Relaxed structures from a DFT study of the hcp Ru(0001) / 6 atomic planes of rock-salt TiN(001) / hcp Ru(0001) junction

They can include metastable forms and reference structures, such as a clean host or a free molecule. Learned potentials proposed many of the starting structures, and made any amorphous part.

The stack (N66Ru155Ti66), relaxed in r2SCAN under constraints:
287
Lattice="9.6549 0 0 2.9465 10.3986 0 0 0 46" pbc="T T F"
Ru 4.085 0.215 6.5
Ru 6.683 0.865 6.5
Ru 9.281 1.515 6.5
Ru 2.224 2.165 6.5
Ru 4.822 2.815 6.5
Ru 7.42 3.464 6.5
Ru 10.018 4.114 6.5
Ru 2.961 4.764 6.5
Ru 5.558 5.414 6.5
Ru 8.156 6.064 6.5
Ru 10.754 6.714 6.5
Ru 3.697 7.364 6.5
Ru 6.295 8.014 6.5
Ru 8.893 8.664 6.5
Ru 11.491 9.314 6.5
Ru 4.434 9.964 6.5
Ru 9.654 0.002 8.636
Ru 2.597 0.652 8.636
Ru 5.195 1.302 8.636
Ru 7.793 1.952 8.636
Ru 10.391 2.601 8.636
Ru 3.334 3.251 8.636
Ru 5.931 3.901 8.636
Ru 8.529 4.551 8.636
Ru 11.127 5.201 8.636
Ru 4.07 5.851 8.636
Ru 6.668 6.501 8.636
Ru 9.266 7.151 8.636
Ru 11.864 7.801 8.636
Ru 4.807 8.451 8.636
Ru 7.405 9.101 8.636
Ru 10.002 9.75 8.636
Ru 8.155 6.041 10.748
Ru 10.758 6.695 10.734
Ru 3.706 7.353 10.733
Ru 6.305 8.012 10.74
Ru 8.899 8.68 10.747
Ru 4.084 0.239 10.778
Ru 6.688 0.879 10.788
Ru 9.276 1.519 10.792
Ru 2.218 2.165 10.777
Ru 4.823 2.808 10.775
Ru 7.416 3.453 10.785
Ru 9.999 4.097 10.785
Ru 2.948 4.75 10.769
Ru 5.555 5.396 10.759
Ru 11.486 9.34 10.761
Ru 4.424 9.994 10.767
Ru 6.672 6.463 12.834
Ru 9.274 7.138 12.798
Ru 2.217 7.81 12.786
Ru 4.812 8.486 12.792
Ru 7.412 9.132 12.843
Ru 2.605 0.65 12.95
Ru 3.318 3.26 12.924
Ru 11.108 5.161 12.906
Ru 4.071 5.809 12.858
Ru 10.006 9.768 12.94
Ru 5.222 1.296 12.972
Ru 7.819 1.95 13.031
Ru 0.736 2.598 12.987
Ru 5.907 3.9 12.958
Ru 8.496 4.532 12.979
Ru 12.596 10.396 12.973
Ru 10.755 6.732 14.832
Ru 3.713 7.379 14.775
Ru 6.29 8.006 14.788
Ru 8.881 8.603 14.886
Ru 2.259 2.24 15.023
Ru 4.767 2.884 15.015
Ru 8.143 6.151 14.976
Ru 11.472 9.166 15.071
Ru 4.153 0.168 15.205
Ru 6.816 0.833 15.208
Ru 9.423 1.518 15.173
Ru 7.296 3.525 15.173
Ru 9.927 4.171 15.22
Ru 2.911 4.823 15.215
Ru 5.529 5.528 15.169
Ru 4.451 9.843 15.168
Ti 10.228 6.29 17.232
Ti 3.476 7.232 17.176
Ti 6.497 8.282 17.2
Ti 2.524 0.703 17.289
N 7.31 0.686 17.337
N 0.564 1.605 17.333
Ti 5.408 1.611 17.295
Ti 8.352 2.532 17.314
Ti 1.647 3.468 17.328
N 6.494 3.478 17.33
Ti 4.526 4.377 17.314
N 9.398 4.406 17.329
N 2.614 5.337 17.305
Ti 7.38 5.345 17.287
N 5.484 6.267 17.27
N 8.369 7.252 17.272
N 11.265 8.267 17.276
N 4.506 9.216 17.285
Ti 9.406 9.21 17.261
Ti 12.278 10.148 17.294
N 7.38 10.153 17.308
N 3.525 2.54 17.378
N 2.539 0.654 19.402
Ti 7.351 0.653 19.432
Ti 0.609 1.595 19.446
N 5.447 1.6 19.408
Ti 3.529 2.54 19.448
N 8.355 2.545 19.413
N 1.604 3.49 19.415
Ti 6.447 3.49 19.438
N 4.51 4.435 19.404
Ti 9.351 4.44 19.42
Ti 2.584 5.39 19.411
N 7.406 5.384 19.386
Ti 5.465 6.343 19.377
N 10.307 6.333 19.369
N 3.552 7.274 19.358
Ti 8.369 7.278 19.4
N 6.443 8.214 19.357
Ti 11.286 8.209 19.398
Ti 4.526 9.147 19.387
N 9.343 9.16 19.377
Ti 7.404 10.108 19.415
N 12.244 10.107 19.395
Ti 2.546 0.65 21.543
N 7.377 0.653 21.504
N 0.622 1.6 21.511
Ti 5.448 1.596 21.545
N 3.525 2.544 21.518
Ti 8.35 2.546 21.544
Ti 1.599 3.493 21.543
N 6.427 3.49 21.507
Ti 4.506 4.439 21.534
N 9.328 4.438 21.499
N 2.573 5.386 21.491
Ti 7.401 5.385 21.527
N 5.475 6.329 21.48
Ti 10.298 6.334 21.527
Ti 3.548 7.278 21.528
N 8.376 7.273 21.489
Ti 6.452 8.213 21.523
N 11.277 8.216 21.489
N 4.522 9.161 21.486
Ti 9.355 9.157 21.527
N 7.423 10.104 21.496
Ti 12.251 10.105 21.535
N 2.55 0.654 23.635
Ti 7.374 0.651 23.587
Ti 0.62 1.595 23.589
N 5.45 1.599 23.641
Ti 3.522 2.544 23.598
N 8.351 2.544 23.641
N 1.599 3.49 23.64
Ti 6.425 3.489 23.589
N 4.498 4.436 23.626
Ti 9.332 4.437 23.592
Ti 2.576 5.384 23.579
N 7.402 5.382 23.618
Ti 5.474 6.328 23.582
N 10.304 6.327 23.627
N 3.549 7.273 23.623
Ti 8.377 7.275 23.579
N 6.451 8.219 23.622
Ti 11.276 8.22 23.586
Ti 4.525 9.165 23.59
N 9.35 9.163 23.634
Ti 7.425 10.108 23.588
N 12.25 10.108 23.634
Ti 2.545 0.669 25.724
Ti 5.452 1.589 25.734
Ti 8.352 2.526 25.73
Ti 1.589 3.487 25.73
N 6.419 3.485 25.737
Ti 4.483 4.429 25.711
N 9.323 4.433 25.747
N 2.568 5.381 25.735
Ti 7.402 5.377 25.701
N 5.475 6.33 25.71
Ti 10.312 6.327 25.717
Ti 3.55 7.274 25.702
N 8.382 7.273 25.729
Ti 6.466 8.223 25.706
N 11.281 8.22 25.746
N 4.53 9.167 25.739
Ti 9.363 9.164 25.737
Ti 12.246 10.119 25.731
N 7.378 0.65 25.767
N 0.621 1.602 25.757
N 3.52 2.547 25.759
N 7.431 10.108 25.753
N 2.557 0.665 27.736
N 4.484 4.435 27.719
N 7.392 5.373 27.704
N 10.309 6.317 27.745
N 3.562 7.283 27.728
N 6.468 8.223 27.732
N 5.445 1.597 27.754
N 8.331 2.541 27.752
N 1.585 3.496 27.77
Ti 5.476 6.337 27.831
N 9.372 9.152 27.774
N 12.254 10.11 27.75
Ti 3.499 2.556 27.933
Ti 6.385 3.491 27.879
Ti 9.285 4.445 27.88
Ti 2.568 5.371 27.901
Ti 8.392 7.246 27.88
Ti 11.311 8.233 27.89
Ti 4.565 9.177 27.872
Ti 7.446 10.109 27.915
Ti 7.38 0.643 27.974
Ti 0.612 1.606 27.953
Ru 2.647 0.651 29.735
Ru 4.516 4.643 29.72
Ru 7.242 5.456 29.703
Ru 3.699 7.203 29.738
Ru 6.542 8.026 29.736
Ru 12.504 10.077 29.743
Ru 5.388 1.642 29.762
Ru 8.144 2.608 29.757
Ru 1.264 3.522 29.781
Ru 10.565 6.312 29.759
Ru 9.395 8.816 29.776
Ru 5.497 6.423 31.634
Ru 8.125 7.116 31.725
Ru 2.883 5.767 31.766
Ru 1.406 0.543 31.905
Ru 4.016 1.218 31.897
Ru 6.704 1.899 31.909
Ru 9.31 2.549 31.929
Ru 7.389 4.469 31.925
Ru 9.933 5.114 31.889
Ru 10.729 7.805 31.869
Ru 3.641 8.498 31.889
Ru 6.233 9.151 31.899
Ru 8.83 9.808 31.937
Ru 11.4 10.335 31.938
Ru 2.272 3.194 31.952
Ru 4.81 3.801 31.956
Ru 9.601 1.037 34.044
Ru 10.371 3.639 34.027
Ru 3.312 4.307 34.015
Ru 5.898 4.956 33.997
Ru 8.481 5.604 33.982
Ru 11.089 6.236 33.969
Ru 4.035 6.876 33.972
Ru 6.627 7.525 33.951
Ru 9.215 8.179 33.973
Ru 11.822 8.831 34.013
Ru 4.765 9.485 34.033
Ru 7.349 10.144 34.039
Ru 6.999 0.397 34.058
Ru 2.548 1.683 34.058
Ru 5.167 2.326 34.071
Ru 7.773 2.98 34.062
Ru 1.446 0.601 36.139
Ru 4.044 1.25 36.139
Ru 6.642 1.9 36.139
Ru 9.24 2.55 36.139
Ru 2.183 3.2 36.139
Ru 4.781 3.85 36.139
Ru 7.378 4.5 36.139
Ru 9.976 5.15 36.139
Ru 2.919 5.8 36.139
Ru 5.517 6.45 36.139
Ru 8.115 7.1 36.139
Ru 10.713 7.75 36.139
Ru 3.656 8.399 36.139
Ru 6.254 9.049 36.139
Ru 8.852 9.699 36.139
Ru 11.45 10.349 36.139
Ru 7.015 0.387 38.275
Ru 9.613 1.037 38.275
Ru 2.556 1.687 38.275
Ru 5.154 2.337 38.275
Ru 7.751 2.987 38.275
Ru 10.349 3.637 38.275
Ru 3.292 4.287 38.275
Ru 5.89 4.937 38.275
Ru 8.488 5.587 38.275
Ru 11.086 6.237 38.275
Ru 4.029 6.887 38.275
Ru 6.627 7.536 38.275
Ru 9.225 8.186 38.275
Ru 11.823 8.836 38.275
Ru 4.765 9.486 38.275
Ru 7.363 10.136 38.275

The stack (N66Ru152Ti66), relaxed in r2SCAN under constraints:
284
Lattice="9.6549 0 0 2.9465 10.3986 0 0 0 46" pbc="T T F"
Ru 6.293 0.506 6.5
Ru 8.891 1.155 6.5
Ru 1.834 1.805 6.5
Ru 4.432 2.455 6.5
Ru 7.03 3.105 6.5
Ru 9.628 3.755 6.5
Ru 2.571 4.405 6.5
Ru 5.169 5.055 6.5
Ru 7.767 5.705 6.5
Ru 10.364 6.355 6.5
Ru 3.307 7.005 6.5
Ru 5.905 7.655 6.5
Ru 8.503 8.305 6.5
Ru 11.101 8.954 6.5
Ru 4.044 9.604 6.5
Ru 6.642 10.254 6.5
Ru 2.207 0.292 8.636
Ru 4.805 0.942 8.636
Ru 7.403 1.592 8.636
Ru 10.001 2.242 8.636
Ru 2.944 2.892 8.636
Ru 5.542 3.542 8.636
Ru 8.139 4.192 8.636
Ru 10.737 4.842 8.636
Ru 3.68 5.492 8.636
Ru 6.278 6.142 8.636
Ru 8.876 6.792 8.636
Ru 11.474 7.442 8.636
Ru 4.417 8.091 8.636
Ru 7.015 8.741 8.636
Ru 9.613 9.391 8.636
Ru 12.211 10.041 8.636
Ru 6.292 0.5 10.724
Ru 8.88 1.175 10.726
Ru 1.832 1.846 10.708
Ru 4.027 9.564 10.711
Ru 6.656 10.223 10.678
Ru 4.432 2.467 10.758
Ru 7.035 3.111 10.787
Ru 9.631 3.758 10.752
Ru 2.572 4.392 10.811
Ru 5.166 5.046 10.79
Ru 7.756 5.711 10.802
Ru 10.361 6.372 10.805
Ru 3.288 7.019 10.806
Ru 5.894 7.654 10.774
Ru 8.501 8.302 10.775
Ru 11.091 8.94 10.752
Ru 2.183 0.297 12.647
Ru 4.776 0.942 12.784
Ru 12.281 10.106 12.803
Ru 7.321 1.584 12.899
Ru 8.15 4.165 12.939
Ru 10.731 4.796 12.925
Ru 3.675 5.455 12.934
Ru 6.258 6.098 12.919
Ru 8.833 6.787 12.936
Ru 7.06 8.756 12.917
Ru 9.688 9.469 12.892
Ru 9.971 2.236 12.95
Ru 2.93 2.94 13.01
Ru 11.452 7.462 13.016
Ru 4.41 8.113 12.973
Ru 5.56 3.532 13.07
Ru 6.339 10.32 14.816
Ru 1.088 0.668 14.867
Ru 6.053 7.669 15.047
Ru 5.508 1.475 15.071
Ru 8.293 2.264 15.1
Ru 1.294 3.315 15.096
Ru 4.143 4.077 15.114
Ru 6.959 4.921 15.095
Ru 10.073 6.089 15.068
Ru 3.211 6.916 15.073
Ru 8.75 8.688 15.065
Ru 11.503 9.5 15.058
Ti 3.174 2.196 16.832
Ti 4.182 8.798 16.814
N 2.208 0.296 16.883
Ti 7.031 0.297 16.91
Ti 6.105 3.166 16.975
Ti 8.983 4.115 16.958
Ti 2.237 5.035 16.996
Ti 5.127 5.952 16.991
Ti 8.034 6.866 16.951
Ti 10.914 7.826 16.97
Ti 7.123 9.7 17.038
N 5.135 1.252 17.085
Ti 9.893 1.284 17.052
N 8.017 2.196 17.112
N 1.272 3.149 17.116
N 4.158 4.073 17.119
N 7.065 5.023 17.115
N 9.954 5.965 17.094
N 3.206 6.916 17.096
N 6.086 7.838 17.081
N 8.997 8.787 17.091
N 11.877 9.731 17.074
Ti 2.211 0.289 19.096
N 7.034 0.292 19.097
N 9.937 1.236 19.119
Ti 5.101 1.251 19.113
N 3.179 2.175 19.071
Ti 7.993 2.181 19.139
Ti 1.278 3.133 19.143
N 6.084 3.134 19.114
Ti 4.155 4.057 19.135
N 8.987 4.081 19.108
N 2.232 5.026 19.115
N 5.129 5.965 19.108
Ti 9.955 5.967 19.145
Ti 3.208 6.935 19.138
N 8.031 6.909 19.101
Ti 6.082 7.856 19.129
N 10.931 7.853 19.109
N 4.183 8.812 19.063
Ti 9.019 8.804 19.134
N 7.077 9.748 19.11
Ti 11.912 9.734 19.109
Ti 7.063 5.023 19.155
N 2.206 0.295 21.189
N 5.107 1.241 21.203
Ti 9.94 1.236 21.245
N 8.01 2.185 21.214
N 1.258 3.13 21.215
N 4.154 4.075 21.218
N 7.057 5.022 21.219
N 9.959 5.967 21.22
N 3.206 6.914 21.214
N 6.102 7.858 21.207
N 9.007 8.802 21.211
Ti 7.074 9.75 21.241
N 11.908 9.746 21.203
Ti 7.034 0.294 21.262
Ti 3.181 2.179 21.263
Ti 6.079 3.129 21.259
Ti 8.984 4.076 21.26
Ti 2.231 5.02 21.257
Ti 5.13 5.969 21.253
Ti 8.032 6.914 21.257
Ti 10.935 7.858 21.261
Ti 4.18 8.809 21.261
Ti 2.206 0.296 23.3
N 7.035 0.295 23.339
Ti 5.107 1.241 23.297
N 9.938 1.242 23.339
N 3.179 2.187 23.343
Ti 8.013 2.187 23.299
Ti 1.256 3.137 23.294
N 6.082 3.131 23.344
Ti 4.151 4.081 23.313
Ti 7.058 5.022 23.295
Ti 9.965 5.965 23.317
Ti 3.203 6.906 23.296
N 8.032 6.913 23.346
Ti 6.103 7.857 23.297
N 4.177 8.801 23.344
Ti 9.006 8.801 23.3
N 7.079 9.748 23.337
Ti 11.908 9.746 23.304
N 8.984 4.076 23.354
N 2.231 5.022 23.368
N 5.13 5.969 23.355
N 10.936 7.857 23.351
N 2.205 0.291 25.442
Ti 7.029 0.294 25.402
N 5.105 1.236 25.45
Ti 9.937 1.26 25.422
Ti 3.159 2.183 25.415
N 8.008 2.182 25.444
Ti 6.099 3.135 25.419
N 4.155 4.08 25.439
Ti 8.99 4.066 25.445
Ti 5.127 5.981 25.448
N 9.961 5.967 25.448
Ti 8.019 6.911 25.424
N 6.107 7.862 25.449
Ti 10.956 7.859 25.429
Ti 4.176 8.78 25.42
Ti 7.084 9.748 25.413
N 11.91 9.75 25.449
N 1.258 3.141 25.487
Ti 2.226 5.027 25.462
N 7.058 5.024 25.461
N 3.2 6.903 25.495
N 9.007 8.806 25.457
N 7.027 0.293 27.443
N 9.934 1.243 27.438
N 3.165 2.167 27.442
N 6.075 3.121 27.445
Ti 4.199 4.032 27.506
N 8.956 4.064 27.473
N 5.162 5.984 27.484
Ti 9.916 6.015 27.519
N 8.041 6.928 27.467
N 10.952 7.877 27.476
N 4.177 8.799 27.462
N 7.084 9.75 27.463
Ti 2.201 0.281 27.562
Ti 5.109 1.202 27.6
Ti 7.987 2.151 27.582
Ti 7.061 5.019 27.647
Ti 6.125 7.889 27.587
Ti 9.004 8.849 27.606
Ti 11.911 9.763 27.566
Ti 1.263 3.121 27.726
N 2.228 5.02 27.675
Ti 3.201 6.917 27.744
Ru 9.949 1.239 29.444
Ru 7.133 0.395 29.462
Ru 3.143 2.001 29.462
Ru 5.799 3.053 29.458
Ru 8.584 3.841 29.487
Ru 5.535 6.215 29.5
Ru 8.289 7.027 29.493
Ru 10.985 8.045 29.511
Ru 4.173 8.798 29.485
Ru 6.966 9.626 29.489
Ru 3.35 4.648 29.69
Ru 10.7 5.394 29.741
Ru 8.533 1.783 31.489
Ru 1.508 2.375 31.549
Ru 5.587 8.252 31.542
Ru 3.362 0.519 31.633
Ru 5.942 1.15 31.619
Ru 4.122 3.079 31.608
Ru 9.979 6.958 31.641
Ru 2.974 7.6 31.585
Ru 8.206 8.927 31.623
Ru 10.781 9.616 31.639
Ru 3.709 10.258 31.624
Ru 6.772 3.73 31.66
Ru 7.351 6.244 31.666
Ru 9.317 4.372 31.774
Ru 4.758 5.607 31.755
Ru 2.255 5.018 31.911
Ru 1.865 0.923 33.748
Ru 8.926 0.269 33.769
Ru 4.462 1.557 33.807
Ru 7.058 2.204 33.772
Ru 9.66 2.848 33.801
Ru 5.213 4.14 33.832
Ru 7.801 4.815 33.835
Ru 3.358 6.15 33.848
Ru 5.948 6.774 33.806
Ru 8.538 7.411 33.784
Ru 11.145 8.059 33.785
Ru 4.097 8.694 33.753
Ru 6.678 9.341 33.754
Ru 9.283 10.003 33.757
Ru 2.605 3.469 33.85
Ru 10.383 5.491 33.88
Ru 3.355 0.473 35.923
Ru 5.953 1.123 35.923
Ru 8.551 1.773 35.923
Ru 1.494 2.423 35.923
Ru 4.092 3.073 35.923
Ru 6.69 3.722 35.923
Ru 9.288 4.372 35.923
Ru 2.231 5.022 35.923
Ru 4.829 5.672 35.923
Ru 7.426 6.322 35.923
Ru 10.024 6.972 35.923
Ru 2.967 7.622 35.923
Ru 5.565 8.272 35.923
Ru 8.163 8.922 35.923
Ru 10.761 9.572 35.923
Ru 3.704 10.222 35.923
Ru 8.924 0.26 38.059
Ru 1.867 0.91 38.059
Ru 4.465 1.56 38.059
Ru 7.063 2.21 38.059
Ru 9.661 2.859 38.059
Ru 2.604 3.509 38.059
Ru 5.201 4.159 38.059
Ru 7.799 4.809 38.059
Ru 10.397 5.459 38.059
Ru 3.34 6.109 38.059
Ru 5.938 6.759 38.059
Ru 8.536 7.409 38.059
Ru 11.134 8.059 38.059
Ru 4.077 8.709 38.059
Ru 6.675 9.359 38.059
Ru 9.273 10.008 38.059

The stack (N66Ru149Ti66), relaxed in r2SCAN under constraints:
281
Lattice="9.6549 0 0 2.9465 10.3986 0 0 0 46" pbc="T T F"
Ru 6.293 0.506 6.5
Ru 8.891 1.155 6.5
Ru 1.834 1.805 6.5
Ru 4.432 2.455 6.5
Ru 7.03 3.105 6.5
Ru 9.628 3.755 6.5
Ru 2.571 4.405 6.5
Ru 5.169 5.055 6.5
Ru 7.767 5.705 6.5
Ru 10.364 6.355 6.5
Ru 3.307 7.005 6.5
Ru 5.905 7.655 6.5
Ru 8.503 8.305 6.5
Ru 11.101 8.954 6.5
Ru 4.044 9.604 6.5
Ru 6.642 10.254 6.5
Ru 2.207 0.292 8.636
Ru 4.805 0.942 8.636
Ru 7.403 1.592 8.636
Ru 10.001 2.242 8.636
Ru 2.944 2.892 8.636
Ru 5.542 3.542 8.636
Ru 8.139 4.192 8.636
Ru 10.737 4.842 8.636
Ru 3.68 5.492 8.636
Ru 6.278 6.142 8.636
Ru 8.876 6.792 8.636
Ru 11.474 7.442 8.636
Ru 4.417 8.091 8.636
Ru 7.015 8.741 8.636
Ru 9.613 9.391 8.636
Ru 12.211 10.041 8.636
Ru 8.869 1.154 10.748
Ru 1.812 1.812 10.713
Ru 4.419 2.466 10.704
Ru 7.038 3.11 10.717
Ru 9.64 3.755 10.731
Ru 2.586 4.395 10.717
Ru 5.184 5.047 10.736
Ru 7.768 5.706 10.742
Ru 6.274 0.485 10.759
Ru 10.365 6.361 10.763
Ru 3.317 7.012 10.803
Ru 5.905 7.667 10.824
Ru 8.497 8.315 10.803
Ru 11.098 8.955 10.806
Ru 4.051 9.587 10.793
Ru 6.634 10.235 10.777
Ru 2.197 0.323 12.849
Ru 4.775 0.991 12.817
Ru 7.313 1.599 12.824
Ru 9.93 2.245 12.847
Ru 10.787 4.855 12.836
Ru 3.701 5.381 12.839
Ru 2.883 2.894 12.867
Ru 5.571 3.575 12.879
Ru 8.18 4.249 12.871
Ru 6.298 6.04 12.877
Ru 8.89 6.694 12.887
Ru 11.458 7.386 12.908
Ru 12.254 10.078 12.886
Ru 9.65 9.424 13.01
Ru 4.407 8.075 13.053
Ru 7.036 8.77 13.142
Ru 8.321 1.276 14.997
Ru 1.442 2.191 15.019
Ru 4.198 3.161 15.016
Ru 6.94 4.149 15.042
Ru 9.689 5.122 15.033
Ru 3.14 6.375 15
Ru 5.992 7.169 15.039
Ru 8.837 7.992 15.038
Ru 11.628 8.882 15.017
Ru 5.08 0.158 15.059
Ru 5.288 9.739 15.075
Ti 6.09 2.241 16.838
Ti 8.98 3.192 16.82
Ti 2.208 4.156 16.8
Ti 0.304 0.352 16.893
Ti 3.202 1.307 16.896
Ti 5.087 5.09 16.86
Ti 7.97 6.021 16.902
Ti 10.881 6.964 16.88
Ti 4.142 7.951 16.895
Ti 7.059 8.86 16.942
Ti 9.969 9.824 16.875
N 8.004 1.302 17.009
N 1.257 2.257 17.026
N 4.144 3.201 17.024
N 7.032 4.132 17.041
N 9.937 5.087 17.027
N 3.164 6.044 17.003
N 6.068 6.974 17.044
N 8.973 7.914 17.049
N 11.882 8.881 17.034
N 5.105 0.362 17.061
N 5.144 9.824 17.075
N 0.266 0.365 19.031
N 3.17 1.313 19.04
Ti 7.998 1.311 19.047
Ti 1.238 2.271 19.05
N 6.069 2.251 19.021
Ti 4.139 3.208 19.04
N 8.968 3.196 19.018
N 2.212 4.147 19.007
Ti 7.044 4.128 19.047
N 5.105 5.089 19.02
Ti 9.94 5.079 19.046
Ti 3.169 6.033 19.043
N 8.006 6.03 19.033
N 10.909 6.978 19.027
N 4.154 7.925 19.043
N 9.966 9.816 19.041
Ti 5.105 0.369 19.065
Ti 6.069 6.975 19.074
Ti 8.986 7.925 19.076
N 7.061 8.869 19.069
Ti 11.881 8.87 19.068
Ti 5.137 9.819 19.076
N 7.993 1.307 21.138
N 1.239 2.253 21.136
N 4.138 3.198 21.134
N 7.038 4.143 21.137
N 9.939 5.089 21.135
N 3.183 6.035 21.136
Ti 0.262 0.365 21.187
N 5.092 0.363 21.155
Ti 3.164 1.315 21.19
Ti 6.069 2.253 21.192
Ti 8.969 3.196 21.189
Ti 2.211 4.146 21.185
Ti 5.104 5.086 21.184
Ti 8.011 6.029 21.18
N 6.083 6.98 21.153
Ti 10.915 6.975 21.184
Ti 4.155 7.923 21.188
N 8.989 7.924 21.155
Ti 7.06 8.872 21.205
N 11.888 8.87 21.151
N 5.133 9.817 21.161
Ti 9.966 9.817 21.195
Ti 5.089 0.354 23.248
Ti 7.988 1.297 23.236
Ti 1.238 2.244 23.227
Ti 4.137 3.194 23.232
Ti 7.039 4.148 23.231
Ti 9.939 5.098 23.225
Ti 3.187 6.046 23.229
Ti 6.084 6.987 23.238
Ti 8.985 7.931 23.243
Ti 11.889 8.871 23.236
N 0.264 0.358 23.285
N 3.165 1.302 23.285
N 6.064 2.25 23.268
N 8.966 3.197 23.262
N 2.211 4.145 23.261
N 5.111 5.092 23.263
N 8.011 6.04 23.278
N 10.911 6.986 23.282
N 4.159 7.928 23.297
N 7.061 8.87 23.293
Ti 5.138 9.809 23.25
N 9.962 9.812 23.3
Ti 6.058 2.229 25.335
Ti 8.968 3.196 25.32
Ti 2.21 4.146 25.322
Ti 5.114 5.113 25.335
Ti 0.268 0.347 25.382
N 5.086 0.353 25.426
Ti 3.166 1.286 25.376
N 7.989 1.302 25.376
N 1.24 2.249 25.375
N 4.14 3.194 25.366
N 7.037 4.146 25.363
N 9.937 5.093 25.371
N 3.186 6.04 25.373
Ti 8.011 6.058 25.37
N 6.088 6.989 25.415
Ti 10.912 6.996 25.385
Ti 4.168 7.937 25.417
N 8.982 7.93 25.428
Ti 7.061 8.871 25.381
N 11.888 8.873 25.411
N 5.141 9.812 25.432
Ti 9.953 9.805 25.412
N 2.206 4.138 27.337
N 5.108 5.088 27.336
N 0.279 0.371 27.389
N 3.174 1.314 27.412
N 6.065 2.251 27.357
N 8.97 3.2 27.351
N 8.003 6.027 27.378
N 10.897 6.976 27.378
N 4.164 7.926 27.45
Ti 7.999 1.35 27.489
Ti 1.245 2.285 27.499
Ti 4.16 3.206 27.465
Ti 7.021 4.134 27.461
Ti 9.929 5.053 27.497
Ti 3.175 5.987 27.505
N 7.059 8.87 27.519
N 9.952 9.816 27.474
Ti 5.068 0.354 27.609
Ti 6.105 6.982 27.6
Ti 8.946 7.917 27.604
Ti 11.883 8.88 27.584
Ti 5.176 9.815 27.604
Ru 2.307 4.178 29.34
Ru 5.138 5.092 29.328
Ru 0.5 0.524 29.386
Ru 3.23 1.486 29.423
Ru 6.067 2.221 29.366
Ru 8.865 3.079 29.36
Ru 7.957 5.848 29.368
Ru 10.709 6.81 29.363
Ru 3.734 7.676 29.425
Ru 10.392 10.139 29.458
Ru 2.225 0.294 31.445
Ru 4.884 0.986 31.399
Ru 7.505 1.689 31.415
Ru 3.737 5.564 31.387
Ru 6.363 6.196 31.408
Ru 10.125 2.356 31.467
Ru 3.044 3.045 31.517
Ru 5.628 3.676 31.491
Ru 8.226 4.301 31.506
Ru 10.803 4.952 31.485
Ru 9.005 6.883 31.451
Ru 7.087 8.837 31.538
Ru 12.246 10.033 31.532
Ru 11.583 7.527 31.573
Ru 4.573 8.17 31.613
Ru 9.61 9.402 31.586
Ru 7.857 0.171 33.615
Ru 0.81 0.808 33.609
Ru 3.409 1.449 33.611
Ru 6.011 2.096 33.597
Ru 8.607 2.74 33.6
Ru 1.546 3.404 33.613
Ru 4.14 4.068 33.621
Ru 6.73 4.727 33.61
Ru 9.318 5.373 33.632
Ru 2.27 6.004 33.635
Ru 4.873 6.649 33.647
Ru 7.47 7.315 33.638
Ru 8.197 9.923 33.625
Ru 10.074 7.948 33.679
Ru 3.03 8.612 33.676
Ru 5.633 9.279 33.662
Ru 2.291 0.372 35.751
Ru 4.889 1.022 35.751
Ru 7.487 1.672 35.751
Ru 10.085 2.322 35.751
Ru 3.028 2.972 35.751
Ru 5.625 3.622 35.751
Ru 8.223 4.272 35.751
Ru 10.821 4.922 35.751
Ru 3.764 5.572 35.751
Ru 6.362 6.222 35.751
Ru 8.96 6.871 35.751
Ru 11.558 7.521 35.751
Ru 4.501 8.171 35.751
Ru 7.099 8.821 35.751
Ru 9.697 9.471 35.751
Ru 12.294 10.121 35.751
Ru 7.86 0.159 37.887
Ru 0.803 0.809 37.887
Ru 3.4 1.459 37.887
Ru 5.998 2.109 37.887
Ru 8.596 2.759 37.887
Ru 1.539 3.409 37.887
Ru 4.137 4.059 37.887
Ru 6.735 4.709 37.887
Ru 9.333 5.359 37.887
Ru 2.276 6.008 37.887
Ru 4.874 6.658 37.887
Ru 7.472 7.308 37.887
Ru 10.069 7.958 37.887
Ru 3.012 8.608 37.887
Ru 5.61 9.258 37.887
Ru 8.208 9.908 37.887
